Relaxed structures from a DFT study of an O vacancy near the interface of amorphous HfO2 on amorphous InGaZn4O7

They can include metastable forms and reference structures, such as a clean host or a free molecule. Learned potentials proposed many of the starting structures, and made any amorphous part.

A reaction's end (Ga11H2Hf40In11O156Zn44, charge +2), relaxed in r2SCAN:
264
Lattice="11 0 0 0 11 0 0 0 26.5684" pbc="T T T"
O 4.406 8.608 0.111
O 10.974 7.113 0.544
O 2.97 6.463 0.633
In 1.515 2.488 0.853
O 6.802 8.97 0.877
O 9.735 9.493 0.864
Zn 0.182 10.773 1.045
Zn 7.341 7.095 1.077
O 6.183 5.535 1.311
Zn 5.885 1.775 1.425
Zn 2.853 8.363 1.37
O 1.328 4.458 1.466
O 5.161 10.958 1.543
O 1.855 9.94 1.557
In 8.009 10.516 1.557
Zn 4.418 5.975 1.934
O 10.874 1.556 2.024
Zn 3.33 0.017 2.214
Zn 10.194 7.933 2.162
O 7.787 1.424 2.323
Zn 5.577 9.136 2.449
O 2.631 1.824 2.503
O 5.366 3.231 2.571
O 8.897 4.079 2.631
Zn 6.92 4.311 2.66
O 8.443 7.243 2.738
Ga 9.307 2.318 2.766
O 4.272 7.808 2.807
Zn 1.478 5.162 3.209
O 3.445 5.44 3.627
O 7.061 9.938 3.574
Zn 0.983 1.789 3.72
O 0.117 6.478 3.66
In 3.729 3.2 3.752
O 10.263 9.14 3.92
In 9.035 5.668 4.033
O 3.977 10.545 4.084
Zn 5.791 0.192 4.382
O 1.713 3.493 4.444
Zn 8.218 8.639 4.383
O 9.951 1.817 4.522
Ga 3.69 7.123 4.477
O 7.09 4.821 4.593
O 2.2 8.317 4.614
Ga 0.405 7.923 4.775
Zn 10.127 10.879 4.793
O 5.033 2.025 5.03
O 1.247 0.276 5.153
Ga 2.708 10.008 5.226
Zn 6.388 3.304 5.455
O 8.216 7.146 5.597
O 5.005 7.36 5.729
O 10.009 4.891 5.782
Zn 1.011 4.66 5.875
Zn 6.486 6.095 6.019
Zn 9.546 3.011 6.077
O 8.96 10.286 6.229
O 6.009 10.807 6.408
O 2.24 6.019 6.45
O 0.06 7.902 6.587
Ga 1.161 1.375 6.671
Zn 4.657 1.273 6.752
O 7.774 2.357 6.751
Zn 5.35 8.958 6.754
O 5.35 4.492 6.855
Ga 7.719 0.425 6.951
O 0.446 3.022 6.991
O 3.213 9.442 6.961
In 9.425 6.481 7.167
O 2.834 1.114 7.428
Zn 3.724 5.313 7.436
Zn 10.325 9.497 7.535
Zn 1.958 7.66 7.592
O 0.007 0.4 7.751
O 7.62 5.501 7.971
In 6.585 3.638 8.393
O 6.325 8.342 8.371
O 5.226 2.01 8.488
Ga 2.601 10.466 8.502
Zn 0.82 4.151 8.621
O 10.557 5.549 8.714
O 7.716 0.198 8.769
O 2.699 4.164 8.913
O 3.462 6.962 8.906
O 9.384 8.113 8.875
O 1.25 9.186 8.857
Zn 3.345 2.356 9.208
Zn 5.751 0.484 9.504
Ga 0.209 0.993 9.469
H 9.892 3.051 9.548
Zn 4.637 8.386 9.504
In 6.722 6.461 9.586
O 4.134 10.27 9.618
O 10.776 2.787 9.848
In 7.693 9.318 9.836
O 1.993 0.844 9.868
O 5.378 4.883 10.026
Ga 10.02 6.67 10.045
O 7.468 3.13 10.37
O 10.062 0.067 10.503
In 3.342 5.532 10.466
Zn 8.178 1.287 10.558
In 0.102 9.223 10.68
O 8.438 6.142 10.899
O 6.098 8.01 10.885
O 4.05 2.182 11.073
O 0.418 7.146 11.147
O 6.788 10.99 11.067
Zn 5.617 3.381 11.386
O 9.027 8.877 11.453
In 3.391 0.087 11.554
Zn 8.536 4.318 11.588
H 10.295 4.313 11.812
O 2.151 4.707 12.029
O 1.713 9.812 11.954
Zn 10.566 2.669 12.069
O 3.816 6.888 12.12
Zn 2.23 7.991 12.222
Zn 2.662 2.781 12.35
O 8.968 1.607 12.413
Zn 9.101 10.577 12.486
Zn 8.365 7.463 12.606
Ga 5.241 8.004 12.627
O 4.717 9.773 12.621
O 1.006 1.841 12.944
Zn 0.47 5.635 12.904
Zn 6.255 10.99 12.939
O 5.087 4.114 13.134
O 3.677 0.95 13.493
O 8.159 4.157 13.492
O 6.644 7.144 13.496
Zn 3.413 5.193 13.598
O 6.464 1.774 13.797
O 9.688 6.61 13.777
O 1.491 7.16 13.757
O 7.629 9.968 13.801
Zn 1.082 10.912 13.762
Zn 6.468 5.138 13.908
O 10.364 9.934 13.857
Ga 8.213 2.343 14.023
O 2.9 3.268 14.327
Zn 10.823 8.114 14.37
O 10.89 4.252 14.488
Zn 4.068 10.289 14.648
Hf 4.731 2.299 14.704
O 4.586 8.234 14.737
O 2.198 9.717 14.927
Hf 1.11 2.728 14.987
O 9.389 1.517 15.207
Hf 9.26 5.214 15.279
O 3.146 5.775 15.45
Hf 8.843 10.314 15.377
Hf 2.598 7.717 15.473
O 1.045 0.886 15.621
O 7.238 5.817 15.606
Hf 6.452 7.73 15.659
O 4.76 0.717 16.024
O 8.408 8.364 15.991
O 8.184 3.641 16.103
O 5.053 3.783 16.06
O 0.686 7.756 16.167
O 7.541 0.421 16.477
O 10.369 9.879 16.599
O 1.808 3.364 16.782
Hf 1.374 10.314 16.925
O 9.74 5.985 17.041
O 5.386 6.597 17.047
O 5.883 9.123 17.027
Hf 8.74 2.013 17.248
Hf 3.369 4.669 17.15
O 2.925 8.829 17.212
Hf 6.611 4.671 17.378
Hf 10.185 7.948 17.505
Hf 5.861 0.096 17.655
O 10.212 3.478 18.046
O 2.002 0.749 18.114
O 10.222 0.966 18.244
Hf 4.463 7.964 18.245
O 7.27 2.912 18.314
O 2.975 6.29 18.311
Hf 0.911 2.331 18.506
O 4.896 4.314 18.5
O 7.68 5.814 18.702
O 0.434 9.31 18.678
O 7.561 0.387 18.929
O 8.77 8.682 18.867
O 4.751 9.922 18.986
O 0.174 6.691 19.141
O 5.133 1.529 19.206
O 2.316 3.853 19.176
Hf 9.559 5.111 19.157
Hf 9.372 10.609 19.576
O 5.644 7.437 19.84
Hf 4.199 3.281 20.089
Hf 1.802 5.696 20.072
Hf 7.221 2.03 20.321
Hf 7.677 7.718 20.278
O 8.644 3.663 20.393
O 0.629 2.047 20.501
Hf 1.153 8.902 20.466
Hf 4.396 0.036 20.571
O 2.75 7.595 20.597
O 2.428 10.416 20.596
O 10.935 4.687 20.742
O 8.997 1.153 20.822
O 8.971 6.418 20.915
O 5.905 3.457 21.103
O 10.884 10.414 21.055
O 3.367 1.739 21.186
O 3.541 4.999 21.187
O 8.368 9.535 21.252
O 6.208 0.539 21.42
Hf 10.008 2.772 21.578
Hf 4.705 7.405 21.683
Hf 1.599 0.829 21.859
O 4.726 9.476 21.884
O 10.966 7.99 22.029
O 6.726 8.005 22.151
O 1.399 5.939 22.298
Hf 10.197 5.913 22.461
O 5.741 5.907 22.642
O 7.85 2.55 22.663
Hf 6.608 10.048 22.715
O 1.698 3.192 22.914
Hf 9.913 9.891 22.856
O 10.841 1.17 22.964
Hf 6.536 4.089 22.973
O 1.605 9.714 22.969
Hf 2.909 4.639 23.122
O 10.291 3.963 23.217
O 8.267 5.499 23.422
O 3.567 7.324 23.355
Hf 1.532 7.698 23.464
O 8.298 10.902 23.548
O 4.608 3.493 23.622
O 2.421 0.975 23.769
O 8.849 8.282 23.771
Hf 7.118 7.092 24.089
O 5.725 0.603 24.221
Hf 0.504 2.484 24.516
O 10.952 6.725 24.464
O 6.063 8.904 24.493
Hf 7.753 1.519 24.647
O 10.787 9.688 24.741
O 2.444 5.688 24.823
Hf 4.072 1.887 24.851
Zn 9.122 4.171 24.908
O 7.178 3.586 24.966
Hf 1.851 10.434 24.974
O 9.534 2.101 25.129
O 5.612 6.119 25.249
O 2.148 8.422 25.282
Hf 3.921 7.155 25.445
O 2.382 2.931 25.562
Hf 9.86 8.101 25.637
O 10.961 4.124 25.745
O 3.662 0.032 25.78
O 8.205 6.991 25.894
O 0.835 0.878 26.047
Hf 5.558 10.188 26.051
O 7.27 0.408 26.316
Zn 5.908 4.4 26.259
O 5.104 2.607 26.384
Hf 1.102 5.63 26.399

A reaction's end (Ga11H2Hf40In11O156Zn44, charge +2), relaxed in r2SCAN:
264
Lattice="11 0 0 0 11 0 0 0 26.5684" pbc="T T T"
O 4.379 8.602 0.152
O 10.958 7.099 0.534
O 2.95 6.458 0.667
In 1.49 2.471 0.86
O 6.777 8.951 0.901
O 9.723 9.478 0.858
Zn 7.327 7.083 1.075
Zn 0.175 10.752 1.054
O 6.171 5.523 1.315
Zn 5.898 1.756 1.409
Zn 2.842 8.34 1.441
O 1.296 4.439 1.478
O 5.155 10.947 1.543
O 1.841 9.922 1.589
In 7.996 10.492 1.562
O 10.873 1.53 2.036
Zn 4.422 5.992 1.965
Zn 10.195 7.922 2.147
Zn 3.325 0.013 2.202
O 7.791 1.398 2.336
O 2.627 1.816 2.5
Zn 5.541 9.119 2.48
O 5.4 3.192 2.584
O 8.911 4.062 2.607
Zn 6.933 4.301 2.646
O 8.448 7.218 2.732
Ga 9.309 2.299 2.766
O 4.245 7.784 2.878
Zn 1.493 5.148 3.212
O 3.462 5.399 3.627
O 0.135 6.493 3.64
O 7.056 9.919 3.58
Zn 0.987 1.781 3.732
In 3.744 3.174 3.741
O 10.237 9.151 3.913
In 9.075 5.641 4.012
O 4 10.567 4.069
Zn 8.207 8.591 4.331
Zn 5.816 0.206 4.383
O 1.73 3.479 4.449
O 9.952 1.817 4.524
O 7.131 4.812 4.579
Ga 3.629 7.054 4.572
O 2.191 8.342 4.611
Ga 0.4 7.949 4.753
Zn 10.117 10.883 4.795
O 5.052 2.026 5.047
O 1.261 0.276 5.167
Ga 2.735 10.02 5.207
Zn 6.41 3.305 5.443
O 8.242 7.139 5.595
O 5.033 7.365 5.735
O 10.065 4.894 5.766
Zn 1.072 4.658 5.886
Zn 6.511 6.104 5.972
Zn 9.58 3.014 6.082
O 2.37 6.071 6.277
O 9.021 10.339 6.296
O 6.061 10.813 6.412
O 0.079 7.91 6.572
Ga 1.193 1.367 6.689
Zn 5.407 8.966 6.733
Zn 4.704 1.266 6.774
O 7.804 2.375 6.761
O 5.424 4.517 6.851
O 3.276 9.468 6.932
Ga 7.748 0.449 6.991
O 0.464 3.015 6.968
In 9.478 6.475 7.139
O 2.876 1.139 7.442
Zn 3.75 5.277 7.381
Zn 2.007 7.658 7.525
Zn 10.384 9.525 7.538
O 0.122 0.389 7.836
O 7.719 5.496 8.009
In 6.662 3.634 8.378
O 6.41 8.352 8.375
O 5.28 2.023 8.496
Ga 2.645 10.466 8.483
Zn 0.701 4.015 8.682
O 10.714 5.652 8.655
O 7.722 0.234 8.816
O 2.687 4.167 8.821
O 3.512 6.954 8.827
O 1.356 9.119 8.817
O 9.485 8.193 8.967
Zn 3.368 2.368 9.189
Zn 4.668 8.388 9.434
Ga 0.286 1.086 9.539
Zn 5.749 0.534 9.603
In 6.751 6.465 9.571
O 4.2 10.255 9.589
O 2.077 0.755 9.894
In 7.7 9.338 9.867
O 10.949 2.801 10.012
O 5.416 4.879 10.001
Ga 10.041 6.631 10.023
O 7.443 3.151 10.4
In 3.425 5.521 10.351
O 10.145 0.023 10.489
Zn 8.195 1.34 10.495
In 0.131 9.168 10.552
O 8.462 6.149 10.891
O 5.997 7.944 10.882
O 4.106 2.141 11.037
H 1.359 4.191 11.095
O 6.845 10.986 11.138
O 0.382 7.122 11.193
Zn 5.64 3.359 11.363
O 8.947 8.929 11.539
In 3.38 10.991 11.53
Zn 8.559 4.311 11.564
O 2.05 4.51 11.699
Zn 10.614 2.668 11.946
H 10.33 4.41 11.922
O 1.674 9.726 11.951
O 3.712 6.697 12.186
Zn 2.121 7.874 12.22
Zn 9.335 10.684 12.324
O 8.992 1.623 12.357
Zn 2.744 2.609 12.38
Zn 8.291 7.457 12.593
Ga 5.136 7.919 12.629
O 4.689 9.72 12.599
O 0.987 1.841 12.966
Zn 0.217 5.689 13.015
Zn 6.343 10.803 12.999
O 5.129 4.068 13.13
O 6.569 7.045 13.429
O 3.651 0.951 13.464
O 8.179 4.141 13.483
Zn 3.588 5.199 13.737
O 6.482 1.672 13.806
O 9.59 6.662 13.844
O 1.386 7.11 13.794
Zn 1.042 10.93 13.766
Zn 6.512 5.106 13.932
O 10.232 9.995 13.877
Ga 8.211 2.337 13.952
O 2.9 3.334 14.24
O 7.192 9.602 14.26
Zn 10.753 8.171 14.395
O 10.875 4.3 14.562
Zn 4.053 10.268 14.627
Hf 4.753 2.276 14.686
O 4.507 8.184 14.682
O 2.159 9.737 14.898
Hf 1.114 2.769 14.971
O 9.318 1.529 15.183
Hf 9.253 5.263 15.388
Hf 8.751 10.332 15.389
O 3.083 5.788 15.502
Hf 2.557 7.734 15.472
O 1.003 0.922 15.606
O 7.26 5.891 15.601
Hf 6.511 7.852 15.551
O 4.729 0.713 16
O 5.035 3.788 16.024
O 8.485 8.332 16.092
O 8.172 3.72 16.157
O 0.638 7.892 16.173
O 7.513 0.474 16.509
O 10.277 9.985 16.606
O 1.835 3.35 16.764
Hf 1.321 10.335 16.903
O 5.388 6.609 17.01
O 5.859 9.143 16.979
O 9.801 6.025 17.135
Hf 8.718 2.056 17.246
Hf 3.359 4.676 17.195
O 2.903 8.827 17.197
Hf 6.585 4.719 17.378
Hf 10.122 8.032 17.513
Hf 5.832 0.112 17.66
O 10.222 3.522 18.035
O 1.968 0.756 18.089
Hf 4.481 7.955 18.202
O 10.174 1.027 18.273
O 7.236 2.903 18.316
O 2.98 6.299 18.347
Hf 0.892 2.343 18.511
O 4.888 4.296 18.507
O 7.663 5.803 18.712
O 0.345 9.416 18.652
O 8.73 8.693 18.901
O 7.516 0.356 18.96
O 4.752 9.906 18.968
O 5.086 1.516 19.198
O 2.309 3.856 19.169
Hf 9.536 5.115 19.195
O 0.255 6.864 19.288
Hf 9.356 10.622 19.575
O 5.625 7.442 19.837
Hf 4.175 3.253 20.102
Hf 1.807 5.702 20.113
Hf 7.196 2.009 20.326
Hf 7.649 7.73 20.315
O 8.639 3.644 20.376
Hf 1.068 8.81 20.402
O 0.621 2.026 20.503
O 2.385 10.348 20.552
Hf 4.346 10.995 20.557
O 10.932 4.689 20.727
O 2.72 7.585 20.665
O 8.975 1.139 20.842
O 8.954 6.416 20.925
O 5.884 3.436 21.105
O 10.865 10.37 21.057
O 3.325 1.698 21.178
O 3.541 4.993 21.194
O 8.341 9.533 21.271
O 6.158 0.529 21.418
Hf 10.003 2.754 21.578
Hf 4.675 7.394 21.683
Hf 1.571 0.747 21.842
O 4.682 9.464 21.894
O 10.938 7.99 22.05
O 6.69 8.013 22.17
O 1.382 5.931 22.316
Hf 10.185 5.913 22.484
O 5.735 5.896 22.635
O 7.833 2.539 22.661
Hf 6.554 10.063 22.737
Hf 9.868 9.874 22.85
O 10.825 1.163 22.945
O 1.703 3.235 22.951
Hf 6.526 4.077 22.978
O 1.623 9.72 22.978
Hf 2.924 4.664 23.147
O 10.278 3.954 23.205
O 8.253 5.49 23.433
O 3.557 7.275 23.369
Hf 1.528 7.709 23.45
O 4.605 3.483 23.631
O 8.264 10.888 23.562
O 2.371 0.986 23.772
O 8.826 8.262 23.771
Hf 7.09 7.082 24.093
O 5.706 0.583 24.222
Hf 0.515 2.469 24.503
O 10.945 6.719 24.457
O 6.025 8.886 24.514
Hf 7.74 1.511 24.658
O 10.773 9.67 24.725
Hf 4.049 1.879 24.852
Zn 9.118 4.149 24.906
O 2.446 5.666 24.865
O 7.169 3.577 24.971
Hf 1.832 10.427 24.977
O 9.527 2.086 25.112
O 5.588 6.109 25.256
O 2.141 8.414 25.275
Hf 3.897 7.152 25.476
O 2.377 2.907 25.587
Hf 9.848 8.086 25.628
O 10.958 4.105 25.737
O 3.644 0.02 25.775
O 8.187 6.986 25.895
O 0.815 0.86 26.054
Hf 5.534 10.172 26.07
O 7.25 0.4 26.327
Zn 5.887 4.39 26.259
O 5.097 2.591 26.379
Hf 1.09 5.61 26.414

A reaction's end (Ga11H2Hf40In11O156Zn44, charge +2), relaxed in r2SCAN:
264
Lattice="11 0 0 0 11 0 0 0 26.5684" pbc="T T T"
O 4.403 8.614 0.079
O 10.965 7.122 0.547
O 2.966 6.46 0.616
In 1.47 2.532 0.844
O 6.778 8.975 0.885
O 9.711 9.498 0.876
Zn 0.131 10.806 1.026
Zn 7.313 7.107 1.076
O 6.157 5.546 1.306
Zn 2.836 8.379 1.323
Zn 5.864 1.791 1.423
O 1.855 9.981 1.395
O 1.304 4.494 1.48
O 5.152 10.976 1.508
In 7.983 10.522 1.568
Zn 4.39 5.979 1.937
O 10.838 1.575 2.013
Zn 3.304 0.055 2.136
Zn 10.179 7.939 2.164
O 7.752 1.44 2.32
O 2.594 1.849 2.483
Zn 5.534 9.168 2.451
O 5.32 3.246 2.557
O 8.866 4.094 2.605
Zn 6.886 4.307 2.644
O 8.422 7.254 2.737
Ga 9.274 2.334 2.76
O 4.218 7.834 2.769
Zn 1.445 5.18 3.236
O 3.416 5.47 3.638
O 7.033 9.957 3.566
Zn 0.954 1.818 3.709
O 0.093 6.518 3.655
In 3.693 3.212 3.752
O 10.237 9.172 3.914
In 9.018 5.668 4.013
O 3.961 10.582 4
Zn 5.763 0.235 4.367
Ga 3.634 7.177 4.448
Zn 8.19 8.645 4.358
O 9.924 1.847 4.509
O 1.685 3.51 4.455
O 7.055 4.827 4.563
O 2.17 8.378 4.619
Ga 0.386 7.961 4.775
Zn 10.117 10.915 4.771
O 1.252 0.332 5.138
O 4.988 2.08 5.061
Ga 2.718 10.073 5.193
Zn 6.345 3.353 5.505
O 8.149 7.15 5.584
O 4.967 7.452 5.659
O 9.993 4.902 5.766
Zn 1.005 4.625 5.942
Zn 6.395 6.169 5.862
Zn 9.531 3.02 6.093
O 8.96 10.353 6.218
O 6.015 10.85 6.365
O 2.211 5.999 6.487
O 10.981 7.922 6.565
Ga 1.166 1.405 6.676
O 7.754 2.394 6.746
Zn 4.627 1.253 6.77
Zn 5.31 9.013 6.753
Ga 7.698 0.466 6.934
O 5.442 4.649 6.927
O 3.334 9.681 6.906
O 0.38 3.016 7.021
In 9.404 6.481 7.115
O 2.82 1.245 7.485
Zn 3.714 5.32 7.487
Zn 10.273 9.53 7.499
O 0.134 0.321 7.773
Zn 1.631 7.34 7.835
O 7.86 5.412 8.174
O 6.297 8.308 8.336
In 6.664 3.634 8.421
O 5.252 2.05 8.476
Ga 2.58 10.452 8.481
O 10.902 5.872 8.641
O 7.691 0.21 8.746
Zn 0.669 4.075 8.787
O 9.309 8.16 8.82
O 2.637 4.179 8.938
O 1.313 9.056 8.873
O 3.42 6.929 8.959
Zn 3.327 2.38 9.18
Ga 0.202 1.107 9.448
Zn 5.756 0.523 9.507
Zn 4.609 8.371 9.455
In 6.717 6.45 9.56
O 4.162 10.262 9.592
In 7.675 9.341 9.824
O 1.974 0.706 9.886
O 10.782 2.791 9.927
Ga 9.904 6.718 9.926
O 5.386 4.889 10.041
O 10.042 0.078 10.421
O 7.435 3.121 10.435
Zn 8.252 1.319 10.507
In 3.359 5.487 10.495
In 0.17 9.351 10.628
O 8.459 6.137 10.912
O 6.13 8.015 10.851
O 4.038 2.182 11.039
O 6.816 0.014 11.063
O 0.282 7.208 11.155
Zn 5.641 3.349 11.376
O 9.067 8.872 11.425
In 3.415 0.079 11.509
Zn 8.638 4.281 11.55
Zn 10.665 2.632 11.896
H 10.372 4.343 11.928
H 10.833 7.223 12.021
O 1.733 9.801 11.984
O 2.211 4.669 12.095
O 3.868 6.854 12.158
O 9.039 1.588 12.388
Zn 2.698 2.725 12.381
Zn 2.435 8.106 12.401
Zn 9.095 10.572 12.461
Zn 8.372 7.48 12.603
Ga 5.311 7.981 12.577
O 4.706 9.719 12.604
Zn 6.249 10.986 12.923
O 1.021 1.828 12.977
O 5.135 4.069 13.143
Zn 0.642 5.399 13.155
O 3.768 0.927 13.455
O 8.226 4.151 13.491
O 6.67 7.129 13.493
Zn 3.516 5.154 13.62
O 9.738 6.623 13.749
O 1.488 7.14 13.732
O 6.523 1.755 13.815
O 10.361 9.921 13.844
O 7.629 9.955 13.79
Zn 1.073 10.896 13.767
Zn 6.527 5.109 13.88
Ga 8.284 2.323 13.959
O 2.934 3.209 14.359
Zn 10.846 8.123 14.414
O 10.936 4.258 14.622
Zn 4.076 10.263 14.644
Hf 4.785 2.271 14.713
O 4.588 8.219 14.771
O 2.204 9.66 14.901
Hf 1.134 2.674 15.005
O 9.414 1.523 15.209
Hf 9.257 5.238 15.287
O 3.145 5.736 15.44
Hf 8.843 10.298 15.369
Hf 2.611 7.679 15.511
O 1.078 0.836 15.629
O 7.233 5.807 15.6
Hf 6.443 7.716 15.668
O 4.781 0.682 16.022
O 8.412 8.349 15.979
O 8.224 3.674 16.141
O 5.077 3.762 16.067
O 0.699 7.702 16.179
O 7.569 0.406 16.494
O 10.392 9.844 16.57
O 1.837 3.31 16.801
Hf 1.39 10.29 16.944
O 9.734 5.986 17.06
O 5.385 6.578 17.054
O 5.905 9.098 17.056
Hf 8.764 2.018 17.231
Hf 3.381 4.633 17.152
O 2.934 8.818 17.218
Hf 6.622 4.654 17.384
Hf 10.188 7.941 17.514
Hf 5.877 0.076 17.67
O 2.006 0.721 18.135
O 10.233 3.467 18.066
O 10.224 0.947 18.234
O 7.272 2.876 18.307
O 2.972 6.271 18.285
Hf 4.469 7.944 18.262
Hf 0.919 2.312 18.524
O 4.901 4.293 18.506
O 7.679 5.794 18.71
O 0.436 9.307 18.674
O 8.777 8.671 18.867
O 7.544 0.342 18.959
O 4.742 9.909 18.987
O 5.129 1.515 19.209
O 2.321 3.84 19.186
Hf 9.564 5.101 19.165
O 0.188 6.7 19.155
Hf 9.371 10.602 19.582
O 5.657 7.424 19.842
Hf 4.201 3.264 20.099
Hf 1.809 5.685 20.071
Hf 7.222 2.017 20.319
Hf 7.685 7.713 20.284
O 8.646 3.656 20.389
O 0.633 2.031 20.512
Hf 1.151 8.88 20.461
Hf 4.395 0.022 20.576
O 2.77 7.587 20.569
O 2.43 10.389 20.618
O 10.942 4.679 20.743
O 9.002 1.15 20.816
O 8.981 6.412 20.915
O 5.91 3.447 21.102
O 10.891 10.399 21.057
O 3.366 1.72 21.197
O 3.547 4.994 21.186
O 8.376 9.527 21.255
O 6.205 0.536 21.424
Hf 10.009 2.768 21.581
Hf 4.711 7.397 21.685
Hf 1.598 0.808 21.875
O 4.737 9.465 21.883
O 10.973 7.985 22.034
O 6.734 7.996 22.149
O 1.408 5.943 22.291
Hf 10.203 5.911 22.466
O 5.743 5.901 22.641
O 7.861 2.549 22.658
Hf 6.62 10.044 22.713
O 1.703 3.188 22.904
Hf 9.928 9.888 22.867
O 10.832 1.167 22.959
Hf 6.543 4.085 22.972
O 1.586 9.718 23.005
Hf 2.911 4.633 23.12
O 10.3 3.964 23.219
O 8.273 5.497 23.421
O 3.571 7.343 23.354
Hf 1.534 7.695 23.476
O 8.306 10.902 23.542
O 4.612 3.49 23.614
O 2.383 0.978 23.799
O 8.86 8.277 23.769
Hf 7.125 7.089 24.088
O 5.732 0.601 24.216
Hf 0.514 2.476 24.509
O 10.949 6.721 24.471
O 6.083 8.904 24.485
Hf 7.757 1.515 24.645
Hf 4.065 1.891 24.849
O 2.437 5.695 24.806
O 10.771 9.704 24.77
Zn 9.131 4.16 24.91
O 7.182 3.586 24.962
Hf 1.843 10.431 25.028
O 9.537 2.106 25.121
O 5.616 6.116 25.24
O 2.13 8.406 25.296
Hf 3.925 7.149 25.436
O 2.391 2.945 25.562
Hf 9.852 8.106 25.646
O 3.671 0.039 25.769
O 10.976 4.114 25.754
O 8.195 7.001 25.9
O 0.819 0.908 26.047
Hf 5.565 10.192 26.036
O 7.287 0.397 26.305
Zn 5.907 4.403 26.253
O 5.111 2.61 26.37
Hf 1.098 5.648 26.393
